Relaxed point defects in La2FeGaO6 (P21/c)

Each is one defect in a periodic cell, named by the atoms that it adds and removes. Nearby atoms may have rearranged, and its site needn't be the most stable one. Unless it was free, the lattice is the bulk crystal's, which may come from another functional.

One O vacancy (Fe8Ga8La16O47), relaxed in r2SCAN+U:
79
Lattice="7.8243 -5.5448 5.5469 -15.6487 0 -11.0938 7.8306 5.5448 -5.5424" pbc="T T T"
O -7.524 3.976 -15.06
La -5.852 2.781 -13.715
O -8.143 1.612 -12.653
O -11.464 1.54 -12.622
O -3.533 1.55 -12.612
O -4.196 4.309 -12.318
O -5.821 2.337 -11.193
Fe -7.805 2.766 -11.101
Ga -3.895 2.778 -11.081
La -5.85 -0.054 -10.951
Fe 0.009 2.82 -11.037
La -13.673 -0.025 -10.936
O -1.953 3.235 -10.903
O -8.102 1.19 -9.9
O -3.597 1.231 -9.854
O -0.294 1.261 -9.834
O -12.032 -1.536 -9.549
O -4.246 -1.543 -9.546
O -5.834 0.397 -8.374
O 2.004 0.394 -8.381
La -2.018 2.724 -8.408
O -1.986 -0.415 -8.252
Ga -11.715 -0.019 -8.326
Fe -7.815 0.007 -8.311
Ga -3.907 -0.014 -8.331
Fe 0.007 0.002 -8.312
O -9.787 -0.403 -8.226
La -5.867 -2.738 -8.134
La 2.069 2.764 -8.147
O -3.634 1.509 -7.059
O -0.31 1.53 -7.097
O 4.203 1.564 -7.11
O -4.21 -1.255 -6.786
O 3.624 4.316 -6.766
O 0.309 -1.2 -6.74
O -7.501 -1.143 -6.649
La -1.938 0.011 -5.694
La 5.853 0.053 -5.702
O 2.003 2.36 -5.63
Fe 0.02 2.764 -5.578
O -5.85 -3.132 -5.501
Ga -3.91 -2.767 -5.53
O -1.979 -2.382 -5.474
Ga 3.928 2.781 -5.528
Fe 7.829 2.773 -5.538
O 5.851 3.177 -5.457
La 1.971 -0.038 -5.398
La -5.768 0.059 -5.442
O 7.568 1.137 -4.404
O -0.289 1.207 -4.365
O -3.588 -4.325 -4.317
O 4.226 1.245 -4.312
O 0.306 -1.57 -3.978
O -4.18 -1.542 -3.999
O 3.547 -1.542 -4.014
La -1.948 -2.805 -2.944
O 9.899 0.406 -2.917
La 5.857 2.735 -2.908
Ga -3.879 0.007 -2.775
Fe 0.007 0.005 -2.779
Ga 3.904 -0.008 -2.785
Fe 7.841 0.02 -2.785
O 1.988 0.42 -2.842
O -1.975 -0.419 -2.716
O 5.792 -0.443 -2.716
La 1.951 -2.734 -2.618
O -0.272 -3.938 -1.603
O 8.21 -1.315 -1.36
O 0.305 -1.191 -1.19
O 3.587 -1.24 -1.237
La 5.869 0.072 -0.205
La 13.724 0.058 -0.15
O 2 -3.136 -0.051
Ga 3.936 -2.743 0.007
O 5.862 -2.328 0.016
O 4.285 -4.281 1.225
O 8.14 -1.562 1.56
La 5.885 -2.814 2.594
O 7.509 -3.995 3.928
